Relaxed structures from a DFT study of the reaction H* + H* → H2(g) (recombinative desorption) at neighbouring atoms of two dimers in one row (Si-H and Si-H) on otherwise clean Si(001)-2×1, strained by +3.0% in its plane

They can include metastable forms and reference structures, such as a clean host or a free molecule. Learned potentials proposed many of the starting structures, and made any amorphous part.

A slab (H34Si112), relaxed in r2SCAN+rVV10 with the first 64 atoms held:
146
Lattice="15.836 0 0 0 15.836 0 0 0 22.5" pbc="T T F"
H 1.98 0.826 6
H 5.939 0.826 6
H 9.898 0.826 6
H 13.857 0.826 6
H 1.98 3.134 6
H 5.939 3.134 6
H 9.898 3.134 6
H 13.857 3.134 6
H 1.98 4.785 6
H 5.939 4.785 6
H 9.898 4.785 6
H 13.857 4.785 6
H 1.98 7.093 6
H 5.939 7.093 6
H 9.898 7.093 6
H 13.857 7.093 6
H 1.98 8.743 6
H 5.939 8.743 6
H 9.898 8.743 6
H 13.857 8.743 6
H 1.98 11.052 6
H 5.939 11.052 6
H 9.898 11.052 6
H 13.857 11.052 6
H 1.98 12.703 6
H 5.939 12.703 6
H 9.898 12.703 6
H 13.857 12.703 6
H 1.98 15.011 6
H 5.939 15.011 6
H 9.898 15.011 6
H 13.857 15.011 6
Si 1.98 1.98 6.943
Si 5.939 1.98 6.943
Si 9.898 1.98 6.943
Si 13.857 1.98 6.943
Si 1.98 5.939 6.943
Si 5.939 5.939 6.943
Si 9.898 5.939 6.943
Si 13.857 5.939 6.943
Si 1.98 9.898 6.943
Si 5.939 9.898 6.943
Si 9.898 9.898 6.943
Si 13.857 9.898 6.943
Si 1.98 13.857 6.943
Si 5.939 13.857 6.943
Si 9.898 13.857 6.943
Si 13.857 13.857 6.943
Si 0 1.98 8.273
Si 3.959 1.98 8.273
Si 7.918 1.98 8.273
Si 11.877 1.98 8.273
Si 0 5.939 8.273
Si 3.959 5.939 8.273
Si 7.918 5.939 8.273
Si 11.877 5.939 8.273
Si 0 9.898 8.273
Si 3.959 9.898 8.273
Si 7.918 9.898 8.273
Si 11.877 9.898 8.273
Si 0 13.857 8.273
Si 3.959 13.857 8.273
Si 7.918 13.857 8.273
Si 11.877 13.857 8.273
Si 4.013 0.001 9.59
Si 15.821 0.001 9.599
Si 3.977 3.96 9.604
Si 7.866 3.962 9.602
Si 11.889 3.96 9.605
Si 15.777 3.959 9.595
Si 4.018 7.916 9.591
Si 7.909 7.926 9.613
Si 11.932 7.923 9.607
Si 15.825 7.917 9.6
Si 3.974 11.876 9.599
Si 7.861 11.873 9.596
Si 11.896 11.874 9.6
Si 15.78 11.876 9.592
Si 7.9 15.833 9.6
Si 11.927 15.832 9.603
Si 2.011 0.002 10.819
Si 1.947 3.959 10.82
Si 9.87 3.98 10.837
Si 2.015 7.914 10.819
Si 1.948 11.876 10.819
Si 9.871 11.853 10.818
Si 9.918 15.83 10.836
Si 9.934 7.936 10.857
Si 5.955 0.006 11.021
Si 13.883 0.003 11.028
Si 5.916 3.966 11.038
Si 13.833 3.96 11.029
Si 5.956 7.912 11.027
Si 13.889 7.912 11.031
Si 5.912 11.869 11.03
Si 13.839 11.87 11.025
Si 1.979 1.98 12.105
Si 9.895 1.984 12.114
Si 1.981 5.937 12.107
Si 9.882 5.949 12.129
Si 1.983 9.895 12.102
Si 9.893 13.83 12.091
Si 1.979 13.857 12.099
Si 9.879 9.925 12.156
Si 5.931 1.979 12.413
Si 13.861 1.981 12.415
Si 5.95 5.945 12.43
Si 13.86 5.935 12.419
Si 5.927 9.883 12.411
Si 13.882 9.893 12.409
Si 5.911 13.862 12.394
Si 13.875 13.853 12.4
Si 3.829 1.88 13.622
Si 11.754 1.895 13.61
Si 0.128 2.08 13.624
Si 8.033 2.082 13.615
Si 0.129 5.835 13.623
Si 8.06 5.925 13.626
Si 3.836 6.036 13.62
Si 11.758 6.037 13.621
Si 3.829 9.791 13.621
Si 8.016 9.852 13.619
Si 0.14 9.993 13.62
Si 0.133 13.758 13.618
Si 8.009 13.803 13.584
Si 11.766 13.918 13.581
Si 3.822 13.959 13.621
Si 11.808 9.785 13.652
Si 1.011 0.003 14.329
Si 8.928 0.009 14.315
Si 2.951 3.96 14.33
Si 10.874 3.978 14.311
Si 1.01 7.911 14.334
Si 2.952 11.874 14.324
Si 11.041 11.835 14.392
Si 8.672 11.838 14.746
Si 8.708 7.905 14.803
Si 8.651 3.988 14.895
Si 11.148 15.815 14.905
Si 3.236 0.002 14.988
Si 0.726 3.958 14.986
Si 3.232 7.913 14.98
Si 11.145 7.91 14.969
Si 0.729 11.877 14.974
H 8.132 7.916 16.18
H 8.336 11.893 16.198

A slab (H34Si112), relaxed in r2SCAN+rVV10 with the first 64 atoms held:
146
Lattice="15.836 0 0 0 15.836 0 0 0 22.5" pbc="T T F"
H 1.98 0.826 6
H 5.939 0.826 6
H 9.898 0.826 6
H 13.857 0.826 6
H 1.98 3.134 6
H 5.939 3.134 6
H 9.898 3.134 6
H 13.857 3.134 6
H 1.98 4.785 6
H 5.939 4.785 6
H 9.898 4.785 6
H 13.857 4.785 6
H 1.98 7.093 6
H 5.939 7.093 6
H 9.898 7.093 6
H 13.857 7.093 6
H 1.98 8.743 6
H 5.939 8.743 6
H 9.898 8.743 6
H 13.857 8.743 6
H 1.98 11.052 6
H 5.939 11.052 6
H 9.898 11.052 6
H 13.857 11.052 6
H 1.98 12.703 6
H 5.939 12.703 6
H 9.898 12.703 6
H 13.857 12.703 6
H 1.98 15.011 6
H 5.939 15.011 6
H 9.898 15.011 6
H 13.857 15.011 6
Si 1.98 1.98 6.943
Si 5.939 1.98 6.943
Si 9.898 1.98 6.943
Si 13.857 1.98 6.943
Si 1.98 5.939 6.943
Si 5.939 5.939 6.943
Si 9.898 5.939 6.943
Si 13.857 5.939 6.943
Si 1.98 9.898 6.943
Si 5.939 9.898 6.943
Si 9.898 9.898 6.943
Si 13.857 9.898 6.943
Si 1.98 13.857 6.943
Si 5.939 13.857 6.943
Si 9.898 13.857 6.943
Si 13.857 13.857 6.943
Si 0 1.98 8.273
Si 3.959 1.98 8.273
Si 7.918 1.98 8.273
Si 11.877 1.98 8.273
Si 0 5.939 8.273
Si 3.959 5.939 8.273
Si 7.918 5.939 8.273
Si 11.877 5.939 8.273
Si 0 9.898 8.273
Si 3.959 9.898 8.273
Si 7.918 9.898 8.273
Si 11.877 9.898 8.273
Si 0 13.857 8.273
Si 3.959 13.857 8.273
Si 7.918 13.857 8.273
Si 11.877 13.857 8.273
Si 4.016 0.002 9.593
Si 15.818 0 9.603
Si 3.977 3.959 9.603
Si 7.866 3.963 9.603
Si 11.889 3.961 9.603
Si 15.781 3.958 9.592
Si 4.015 7.917 9.592
Si 7.898 7.919 9.599
Si 11.926 7.921 9.602
Si 15.821 7.918 9.601
Si 3.977 11.877 9.601
Si 7.873 11.873 9.604
Si 11.898 11.875 9.6
Si 15.783 11.878 9.591
Si 7.904 15.834 9.604
Si 11.922 15.832 9.607
Si 2.011 0.001 10.819
Si 1.948 3.958 10.819
Si 9.873 3.973 10.84
Si 2.012 7.917 10.82
Si 9.915 7.927 10.831
Si 1.951 11.878 10.819
Si 9.886 11.859 10.836
Si 9.916 15.822 10.85
Si 5.959 0.005 11.025
Si 13.877 -0.001 11.036
Si 5.916 3.963 11.037
Si 13.836 3.957 11.021
Si 5.954 7.914 11.024
Si 13.881 7.92 11.028
Si 5.918 11.873 11.03
Si 13.842 11.88 11.022
Si 1.979 1.98 12.105
Si 9.886 1.982 12.117
Si 1.981 5.937 12.104
Si 9.87 5.956 12.114
Si 1.981 9.898 12.103
Si 9.89 9.891 12.124
Si 9.907 13.833 12.124
Si 1.98 13.858 12.103
Si 5.934 1.98 12.418
Si 13.864 1.985 12.414
Si 5.944 5.944 12.422
Si 13.874 5.934 12.402
Si 5.935 9.889 12.408
Si 13.874 9.905 12.404
Si 5.924 13.862 12.402
Si 13.863 13.851 12.418
Si 3.83 1.881 13.623
Si 11.757 1.912 13.608
Si 0.13 2.08 13.624
Si 8.035 2.083 13.625
Si 0.133 5.836 13.622
Si 8.051 5.912 13.624
Si 3.834 6.036 13.618
Si 11.771 5.994 13.592
Si 3.833 9.798 13.616
Si 8.037 9.886 13.602
Si 11.774 9.897 13.597
Si 0.134 10.001 13.619
Si 0.131 13.758 13.62
Si 8.024 13.801 13.598
Si 11.759 13.881 13.616
Si 3.828 13.96 13.62
Si 1.008 0.001 14.332
Si 8.903 0.013 14.337
Si 2.95 3.959 14.332
Si 10.838 3.964 14.321
Si 1.005 7.918 14.328
Si 2.955 11.878 14.326
Si 11.064 7.94 14.723
Si 11.1 11.876 14.68
Si 8.656 7.912 14.775
Si 8.7 11.847 14.779
Si 11.133 15.823 14.845
Si 8.622 3.99 14.926
Si 3.234 0.002 14.984
Si 0.724 3.958 14.986
Si 3.229 7.917 14.968
Si 0.732 11.879 14.977
H 8.187 7.926 16.191
H 8.219 11.867 16.19

A slab (H34Si112), relaxed in r2SCAN+rVV10 with the first 64 atoms held:
146
Lattice="15.836 0 0 0 15.836 0 0 0 25" pbc="T T F"
H 1.98 0.826 6
H 5.939 0.826 6
H 9.898 0.826 6
H 13.857 0.826 6
H 1.98 3.134 6
H 5.939 3.134 6
H 9.898 3.134 6
H 13.857 3.134 6
H 1.98 4.785 6
H 5.939 4.785 6
H 9.898 4.785 6
H 13.857 4.785 6
H 1.98 7.093 6
H 5.939 7.093 6
H 9.898 7.093 6
H 13.857 7.093 6
H 1.98 8.743 6
H 5.939 8.743 6
H 9.898 8.743 6
H 13.857 8.743 6
H 1.98 11.052 6
H 5.939 11.052 6
H 9.898 11.052 6
H 13.857 11.052 6
H 1.98 12.703 6
H 5.939 12.703 6
H 9.898 12.703 6
H 13.857 12.703 6
H 1.98 15.011 6
H 5.939 15.011 6
H 9.898 15.011 6
H 13.857 15.011 6
Si 1.98 1.98 6.942
Si 5.939 1.98 6.942
Si 9.898 1.98 6.942
Si 13.857 1.98 6.942
Si 1.98 5.939 6.942
Si 5.939 5.939 6.942
Si 9.898 5.939 6.942
Si 13.857 5.939 6.942
Si 1.98 9.898 6.942
Si 5.939 9.898 6.942
Si 9.898 9.898 6.942
Si 13.857 9.898 6.942
Si 1.98 13.857 6.942
Si 5.939 13.857 6.942
Si 9.898 13.857 6.942
Si 13.857 13.857 6.942
Si 0 1.98 8.273
Si 3.959 1.98 8.273
Si 7.918 1.98 8.273
Si 11.877 1.98 8.273
Si 0 5.939 8.273
Si 3.959 5.939 8.273
Si 7.918 5.939 8.273
Si 11.877 5.939 8.273
Si 0 9.898 8.273
Si 3.959 9.898 8.273
Si 7.918 9.898 8.273
Si 11.877 9.898 8.273
Si 0 13.857 8.273
Si 3.959 13.857 8.273
Si 7.918 13.857 8.273
Si 11.877 13.857 8.273
Si 4.015 0.001 9.594
Si 15.817 0 9.603
Si 3.978 3.959 9.603
Si 7.868 3.962 9.604
Si 11.89 3.961 9.602
Si 15.783 3.959 9.591
Si 4.014 7.917 9.591
Si 7.897 7.919 9.599
Si 11.926 7.921 9.602
Si 15.821 7.918 9.601
Si 3.978 11.877 9.601
Si 7.876 11.874 9.606
Si 11.899 11.875 9.598
Si 15.785 11.877 9.59
Si 7.903 15.834 9.604
Si 11.917 15.832 9.609
Si 2.01 0.002 10.82
Si 1.949 3.959 10.819
Si 9.876 3.974 10.842
Si 2.012 7.917 10.82
Si 9.915 7.93 10.83
Si 1.951 11.877 10.819
Si 9.891 11.859 10.837
Si 9.911 15.819 10.854
Si 5.958 0.004 11.027
Si 13.874 -0.001 11.035
Si 5.916 3.963 11.037
Si 13.838 3.96 11.017
Si 5.954 7.915 11.024
Si 13.88 7.921 11.028
Si 5.918 11.873 11.031
Si 13.844 11.877 11.018
Si 1.979 1.981 12.105
Si 9.877 1.98 12.119
Si 1.981 5.938 12.104
Si 9.87 5.959 12.112
Si 1.982 9.898 12.103
Si 9.89 9.892 12.123
Si 9.896 13.831 12.128
Si 1.98 13.857 12.102
Si 5.933 1.981 12.419
Si 13.87 1.989 12.407
Si 5.942 5.945 12.421
Si 13.875 5.935 12.402
Si 5.934 9.89 12.409
Si 13.873 9.904 12.404
Si 13.869 13.847 12.412
Si 5.923 13.859 12.406
Si 3.828 1.882 13.623
Si 11.763 1.942 13.595
Si 0.132 2.085 13.624
Si 8.033 2.078 13.625
Si 0.133 5.834 13.623
Si 8.05 5.917 13.622
Si 3.833 6.036 13.618
Si 11.771 5.999 13.592
Si 3.832 9.798 13.619
Si 8.038 9.886 13.602
Si 11.773 9.896 13.598
Si 0.133 10 13.618
Si 0.132 13.755 13.618
Si 8.022 13.798 13.601
Si 11.766 13.847 13.61
Si 3.826 13.957 13.622
Si 1.007 0.002 14.327
Si 2.947 3.96 14.33
Si 10.824 3.979 14.319
Si 1.004 7.917 14.327
Si 2.947 11.876 14.329
Si 8.827 0.009 14.419
Si 11.065 7.941 14.726
Si 11.098 11.865 14.703
Si 11.088 15.821 14.726
Si 8.657 7.914 14.775
Si 8.691 11.845 14.785
Si 8.61 3.993 14.922
Si 3.231 0.002 14.983
Si 0.722 3.96 14.995
Si 3.228 7.917 14.97
Si 0.721 11.877 14.983
H 8.184 7.926 16.19
H 8.203 11.857 16.194

A slab (H34Si112), relaxed in r2SCAN+rVV10 with the first 64 atoms held:
146
Lattice="15.836 0 0 0 15.836 0 0 0 25" pbc="T T F"
H 1.98 0.826 6
H 5.939 0.826 6
H 9.898 0.826 6
H 13.857 0.826 6
H 1.98 3.134 6
H 5.939 3.134 6
H 9.898 3.134 6
H 13.857 3.134 6
H 1.98 4.785 6
H 5.939 4.785 6
H 9.898 4.785 6
H 13.857 4.785 6
H 1.98 7.093 6
H 5.939 7.093 6
H 9.898 7.093 6
H 13.857 7.093 6
H 1.98 8.743 6
H 5.939 8.743 6
H 9.898 8.743 6
H 13.857 8.743 6
H 1.98 11.052 6
H 5.939 11.052 6
H 9.898 11.052 6
H 13.857 11.052 6
H 1.98 12.703 6
H 5.939 12.703 6
H 9.898 12.703 6
H 13.857 12.703 6
H 1.98 15.011 6
H 5.939 15.011 6
H 9.898 15.011 6
H 13.857 15.011 6
Si 1.98 1.98 6.942
Si 5.939 1.98 6.942
Si 9.898 1.98 6.942
Si 13.857 1.98 6.942
Si 1.98 5.939 6.942
Si 5.939 5.939 6.942
Si 9.898 5.939 6.942
Si 13.857 5.939 6.942
Si 1.98 9.898 6.942
Si 5.939 9.898 6.942
Si 9.898 9.898 6.942
Si 13.857 9.898 6.942
Si 1.98 13.857 6.942
Si 5.939 13.857 6.942
Si 9.898 13.857 6.942
Si 13.857 13.857 6.942
Si 0 1.98 8.273
Si 3.959 1.98 8.273
Si 7.918 1.98 8.273
Si 11.877 1.98 8.273
Si 0 5.939 8.273
Si 3.959 5.939 8.273
Si 7.918 5.939 8.273
Si 11.877 5.939 8.273
Si 0 9.898 8.273
Si 3.959 9.898 8.273
Si 7.918 9.898 8.273
Si 11.877 9.898 8.273
Si 0 13.857 8.273
Si 3.959 13.857 8.273
Si 7.918 13.857 8.273
Si 11.877 13.857 8.273
Si 4.013 0.001 9.59
Si 15.821 0.001 9.599
Si 3.977 3.96 9.604
Si 7.866 3.962 9.602
Si 11.889 3.96 9.605
Si 15.777 3.958 9.595
Si 4.018 7.916 9.592
Si 7.909 7.926 9.613
Si 11.932 7.923 9.607
Si 15.825 7.917 9.6
Si 3.974 11.876 9.6
Si 7.861 11.873 9.596
Si 11.896 11.874 9.6
Si 15.78 11.876 9.592
Si 7.9 15.833 9.6
Si 11.927 15.832 9.602
Si 2.011 0.002 10.819
Si 1.947 3.959 10.82
Si 9.87 3.98 10.837
Si 2.015 7.914 10.819
Si 1.948 11.876 10.819
Si 9.871 11.853 10.818
Si 9.918 15.83 10.836
Si 9.934 7.936 10.857
Si 5.955 0.006 11.021
Si 13.883 0.003 11.028
Si 5.917 3.966 11.038
Si 13.832 3.96 11.029
Si 5.956 7.911 11.026
Si 13.889 7.912 11.031
Si 5.912 11.869 11.03
Si 13.839 11.87 11.025
Si 1.979 1.98 12.105
Si 9.896 1.984 12.115
Si 1.981 5.937 12.108
Si 9.882 5.95 12.128
Si 1.983 9.895 12.102
Si 9.892 13.831 12.091
Si 1.979 13.857 12.099
Si 9.879 9.925 12.156
Si 5.932 1.979 12.413
Si 13.86 1.98 12.415
Si 5.951 5.945 12.43
Si 13.859 5.935 12.418
Si 5.928 9.883 12.411
Si 13.881 9.893 12.409
Si 5.912 13.862 12.394
Si 13.874 13.853 12.4
Si 3.829 1.881 13.622
Si 11.753 1.893 13.611
Si 0.128 2.08 13.623
Si 8.034 2.081 13.615
Si 0.128 5.836 13.623
Si 8.06 5.925 13.627
Si 3.837 6.035 13.619
Si 11.758 6.037 13.621
Si 3.83 9.792 13.62
Si 8.017 9.852 13.619
Si 0.139 9.992 13.62
Si 0.133 13.759 13.618
Si 8.009 13.803 13.585
Si 11.765 13.919 13.582
Si 3.823 13.959 13.62
Si 11.808 9.786 13.652
Si 1.01 0.003 14.33
Si 8.93 0.009 14.316
Si 2.952 3.959 14.331
Si 10.876 3.977 14.312
Si 1.008 7.911 14.335
Si 2.953 11.874 14.325
Si 11.041 11.836 14.392
Si 8.673 11.838 14.746
Si 8.708 7.905 14.803
Si 8.653 3.987 14.894
Si 11.15 15.814 14.911
Si 3.235 0.002 14.985
Si 0.726 3.958 14.984
Si 3.231 7.913 14.975
Si 11.146 7.91 14.968
Si 0.73 11.877 14.972
H 8.134 7.917 16.181
H 8.337 11.893 16.198

A slab (H34Si112), relaxed in r2SCAN+rVV10 with the first 64 atoms held:
146
Lattice="15.836 0 0 0 15.836 0 0 0 25" pbc="T T F"
H 1.98 0.826 6
H 5.939 0.826 6
H 9.898 0.826 6
H 13.857 0.826 6
H 1.98 3.134 6
H 5.939 3.134 6
H 9.898 3.134 6
H 13.857 3.134 6
H 1.98 4.785 6
H 5.939 4.785 6
H 9.898 4.785 6
H 13.857 4.785 6
H 1.98 7.093 6
H 5.939 7.093 6
H 9.898 7.093 6
H 13.857 7.093 6
H 1.98 8.743 6
H 5.939 8.743 6
H 9.898 8.743 6
H 13.857 8.743 6
H 1.98 11.052 6
H 5.939 11.052 6
H 9.898 11.052 6
H 13.857 11.052 6
H 1.98 12.703 6
H 5.939 12.703 6
H 9.898 12.703 6
H 13.857 12.703 6
H 1.98 15.011 6
H 5.939 15.011 6
H 9.898 15.011 6
H 13.857 15.011 6
Si 1.98 1.98 6.942
Si 5.939 1.98 6.942
Si 9.898 1.98 6.942
Si 13.857 1.98 6.942
Si 1.98 5.939 6.942
Si 5.939 5.939 6.942
Si 9.898 5.939 6.942
Si 13.857 5.939 6.942
Si 1.98 9.898 6.942
Si 5.939 9.898 6.942
Si 9.898 9.898 6.942
Si 13.857 9.898 6.942
Si 1.98 13.857 6.942
Si 5.939 13.857 6.942
Si 9.898 13.857 6.942
Si 13.857 13.857 6.942
Si 0 1.98 8.273
Si 3.959 1.98 8.273
Si 7.918 1.98 8.273
Si 11.877 1.98 8.273
Si 0 5.939 8.273
Si 3.959 5.939 8.273
Si 7.918 5.939 8.273
Si 11.877 5.939 8.273
Si 0 9.898 8.273
Si 3.959 9.898 8.273
Si 7.918 9.898 8.273
Si 11.877 9.898 8.273
Si 0 13.857 8.273
Si 3.959 13.857 8.273
Si 7.918 13.857 8.273
Si 11.877 13.857 8.273
Si 4.015 0.002 9.593
Si 15.818 0 9.603
Si 3.977 3.959 9.603
Si 7.866 3.963 9.603
Si 11.889 3.961 9.603
Si 15.781 3.958 9.592
Si 4.015 7.917 9.592
Si 7.898 7.919 9.599
Si 11.926 7.921 9.602
Si 15.821 7.918 9.601
Si 3.977 11.877 9.601
Si 7.873 11.873 9.604
Si 11.898 11.875 9.6
Si 15.783 11.878 9.591
Si 7.904 15.834 9.604
Si 11.922 15.832 9.607
Si 2.011 0.001 10.819
Si 1.948 3.958 10.819
Si 9.873 3.973 10.84
Si 2.012 7.917 10.82
Si 9.915 7.927 10.831
Si 1.95 11.878 10.819
Si 9.886 11.859 10.836
Si 9.916 15.822 10.85
Si 5.959 0.005 11.025
Si 13.877 -0.001 11.036
Si 5.916 3.963 11.037
Si 13.836 3.957 11.021
Si 5.954 7.914 11.024
Si 13.881 7.92 11.028
Si 5.918 11.873 11.03
Si 13.842 11.88 11.022
Si 1.979 1.98 12.105
Si 9.886 1.982 12.117
Si 1.981 5.937 12.104
Si 9.87 5.956 12.114
Si 1.981 9.898 12.103
Si 9.89 9.891 12.124
Si 9.907 13.833 12.124
Si 1.98 13.858 12.102
Si 5.934 1.98 12.418
Si 13.864 1.985 12.414
Si 5.944 5.944 12.422
Si 13.874 5.934 12.402
Si 5.935 9.889 12.408
Si 13.874 9.905 12.404
Si 5.924 13.862 12.402
Si 13.863 13.851 12.418
Si 3.83 1.881 13.623
Si 11.757 1.912 13.608
Si 0.13 2.08 13.624
Si 8.035 2.083 13.625
Si 0.133 5.836 13.622
Si 8.051 5.912 13.624
Si 3.834 6.036 13.618
Si 11.771 5.994 13.592
Si 3.833 9.798 13.616
Si 8.037 9.886 13.602
Si 11.774 9.897 13.597
Si 0.134 10.001 13.619
Si 0.131 13.758 13.62
Si 8.024 13.801 13.598
Si 11.759 13.881 13.616
Si 3.828 13.96 13.621
Si 1.008 0.001 14.332
Si 8.904 0.013 14.337
Si 2.95 3.959 14.332
Si 10.838 3.964 14.321
Si 1.005 7.918 14.328
Si 2.955 11.878 14.326
Si 11.064 7.94 14.723
Si 11.1 11.876 14.68
Si 8.656 7.912 14.775
Si 8.7 11.847 14.779
Si 11.134 15.823 14.845
Si 8.623 3.99 14.926
Si 3.234 0.002 14.984
Si 0.725 3.958 14.986
Si 3.228 7.917 14.968
Si 0.732 11.879 14.977
H 8.187 7.926 16.191
H 8.219 11.867 16.19

A slab (H32Si112), relaxed in r2SCAN+rVV10 with the first 64 atoms held:
144
Lattice="15.836 0 0 0 15.836 0 0 0 25" pbc="T T F"
H 1.98 0.826 6
H 5.939 0.826 6
H 9.898 0.826 6
H 13.857 0.826 6
H 1.98 3.134 6
H 5.939 3.134 6
H 9.898 3.134 6
H 13.857 3.134 6
H 1.98 4.785 6
H 5.939 4.785 6
H 9.898 4.785 6
H 13.857 4.785 6
H 1.98 7.093 6
H 5.939 7.093 6
H 9.898 7.093 6
H 13.857 7.093 6
H 1.98 8.743 6
H 5.939 8.743 6
H 9.898 8.743 6
H 13.857 8.743 6
H 1.98 11.052 6
H 5.939 11.052 6
H 9.898 11.052 6
H 13.857 11.052 6
H 1.98 12.703 6
H 5.939 12.703 6
H 9.898 12.703 6
H 13.857 12.703 6
H 1.98 15.011 6
H 5.939 15.011 6
H 9.898 15.011 6
H 13.857 15.011 6
Si 1.98 1.98 6.942
Si 5.939 1.98 6.942
Si 9.898 1.98 6.942
Si 13.857 1.98 6.942
Si 1.98 5.939 6.942
Si 5.939 5.939 6.942
Si 9.898 5.939 6.942
Si 13.857 5.939 6.942
Si 1.98 9.898 6.942
Si 5.939 9.898 6.942
Si 9.898 9.898 6.942
Si 13.857 9.898 6.942
Si 1.98 13.857 6.942
Si 5.939 13.857 6.942
Si 9.898 13.857 6.942
Si 13.857 13.857 6.942
Si 0 1.98 8.273
Si 3.959 1.98 8.273
Si 7.918 1.98 8.273
Si 11.877 1.98 8.273
Si 0 5.939 8.273
Si 3.959 5.939 8.273
Si 7.918 5.939 8.273
Si 11.877 5.939 8.273
Si 0 9.898 8.273
Si 3.959 9.898 8.273
Si 7.918 9.898 8.273
Si 11.877 9.898 8.273
Si 0 13.857 8.273
Si 3.959 13.857 8.273
Si 7.918 13.857 8.273
Si 11.877 13.857 8.273
Si 4.015 0.002 9.592
Si 7.903 0.002 9.6
Si 11.933 0 9.599
Si 15.82 0 9.603
Si 3.975 3.958 9.603
Si 7.863 3.96 9.599
Si 11.892 3.957 9.6
Si 15.78 3.957 9.592
Si 4.016 7.917 9.595
Si 7.901 7.918 9.601
Si 11.919 7.919 9.606
Si 15.819 7.918 9.602
Si 3.977 11.877 9.602
Si 7.876 11.876 9.607
Si 11.894 11.877 9.602
Si 15.779 11.879 9.594
Si 2.013 0 10.82
Si 9.925 0.003 10.826
Si 1.947 3.956 10.82
Si 9.871 3.957 10.825
Si 2.01 7.916 10.821
Si 9.911 7.922 10.843
Si 1.949 11.879 10.82
Si 9.884 11.874 10.845
Si 5.959 0.008 11.023
Si 13.881 0 11.036
Si 5.914 3.958 11.036
Si 13.836 3.95 11.022
Si 5.959 7.911 11.029
Si 13.876 7.918 11.033
Si 5.919 11.877 11.034
Si 13.836 11.884 11.029
Si 1.98 1.978 12.107
Si 9.899 1.981 12.111
Si 1.98 5.936 12.104
Si 9.873 5.936 12.107
Si 1.98 9.897 12.103
Si 9.897 9.898 12.141
Si 1.98 13.858 12.105
Si 9.921 13.861 12.109
Si 5.937 1.977 12.42
Si 13.858 1.981 12.42
Si 5.939 5.936 12.425
Si 13.874 5.925 12.403
Si 5.92 9.891 12.412
Si 13.875 9.904 12.411
Si 5.921 13.869 12.404
Si 13.856 13.86 12.424
Si 3.831 1.878 13.625
Si 11.756 1.875 13.629
Si 0.129 2.079 13.625
Si 8.04 2.081 13.628
Si 0.133 5.83 13.624
Si 8.047 5.841 13.623
Si 11.766 5.947 13.585
Si 3.83 6.035 13.62
Si 3.823 9.796 13.623
Si 8.016 9.908 13.616
Si 11.78 9.888 13.615
Si 0.134 9.999 13.622
Si 0.128 13.764 13.62
Si 8.029 13.845 13.587
Si 3.826 13.964 13.626
Si 11.749 13.955 13.623
Si 1.015 0.003 14.331
Si 8.966 0.037 14.324
Si 10.832 3.919 14.327
Si 2.948 3.956 14.33
Si 1.006 7.915 14.327
Si 2.956 11.881 14.333
Si 8.741 7.887 14.567
Si 11.055 11.908 14.565
Si 11.047 7.91 14.673
Si 8.748 11.884 14.679
Si 3.239 0.004 14.997
Si 11.187 0.001 14.997
Si 0.724 3.954 14.993
Si 8.611 3.957 14.992
Si 3.228 7.913 14.981
Si 0.731 11.883 14.971
